Relaxed crystal structures

CeAlSi (I41md), relaxed in PBE:
{"group": "I4_1md", "cell": {"a": 4.204, "c": 14.629}, "sites": [["Ce", "4a", 0, 0, 0], ["Al", "4a", 0, 0, 0.4166], ["Si", "4a", 0, 0, 0.5828]]}

NdAlSi (I41md), relaxed in PBE:
{"group": "I4_1md", "cell": {"a": 4.225, "c": 14.611}, "sites": [["Nd", "4a", 0, 0, 0], ["Al", "4a", 0, 0, 0.4161], ["Si", "4a", 0, 0, 0.5822]]}

SrAlSi (P-6m2), relaxed in PBE:
{"group": "P-6m2", "cell": {"a": 4.27, "c": 4.739}, "sites": [["Sr", "1a", 0, 0, 0], ["Al", "1d", "1/3", "2/3", 0.5], ["Si", "1f", "2/3", "1/3", 0.5]]}

SrIrAl4Si2 (P4/mmm), relaxed in PBE:
{"group": "P4/mmm", "cell": {"a": 4.232, "c": 8.375}, "sites": [["Sr", "1b", 0, 0, 0.5], ["Ir", "1a", 0, 0, 0], ["Al", "4i", 0, 0.5, 0.1665], ["Si", "2h", 0.5, 0.5, 0.3563]]}

LaIrAl4Si2 (P4/mmm), relaxed in PBE:
{"group": "P4/mmm", "cell": {"a": 4.286, "c": 8.046}, "sites": [["La", "1b", 0, 0, 0.5], ["Ir", "1a", 0, 0, 0], ["Al", "4i", 0, 0.5, 0.167], ["Si", "2h", 0.5, 0.5, 0.356]]}

LaRhAl4Si2 (P4/mmm), relaxed in PBE:
{"group": "P4/mmm", "cell": {"a": 4.272, "c": 8.039}, "sites": [["La", "1b", 0, 0, 0.5], ["Rh", "1a", 0, 0, 0], ["Al", "4i", 0, 0.5, 0.1674], ["Si", "2h", 0.5, 0.5, 0.3557]]}

SrRhAl4Si2 (P4/mmm), no spin, relaxed in PBE:
{"group": "P4/mmm", "cell": {"a": 4.216, "c": 8.377}, "sites": [["Sr", "1b", 0, 0, 0.5], ["Rh", "1a", 0, 0, 0], ["Al", "4i", 0, 0.5, 0.1666], ["Si", "2h", 0.5, 0.5, 0.3561]]}

NdIrAl4Si2 (P4/mmm), no spin, relaxed in PBE:
{"group": "P4/mmm", "cell": {"a": 4.257, "c": 8.057}, "sites": [["Nd", "1b", 0, 0, 0.5], ["Ir", "1a", 0, 0, 0], ["Al", "4i", 0, 0.5, 0.1677], ["Si", "2h", 0.5, 0.5, 0.3563]]}

BaIrAl4Si2 (P4/mmm), no spin, relaxed in PBE:
{"group": "P4/mmm", "cell": {"a": 4.319, "c": 8.299}, "sites": [["Ba", "1b", 0, 0, 0.5], ["Ir", "1a", 0, 0, 0], ["Al", "4i", 0, 0.5, 0.1645], ["Si", "2h", 0.5, 0.5, 0.3526]]}

BaIrAl4Si2 (P4/mmm), relaxed in PBE:
{"group": "P4/mmm", "cell": {"a": 4.319, "c": 8.299}, "sites": [["Ba", "1b", 0, 0, 0.5], ["Ir", "1a", 0, 0, 0], ["Al", "4i", 0, 0.5, 0.1645], ["Si", "2h", 0.5, 0.5, 0.3526]]}
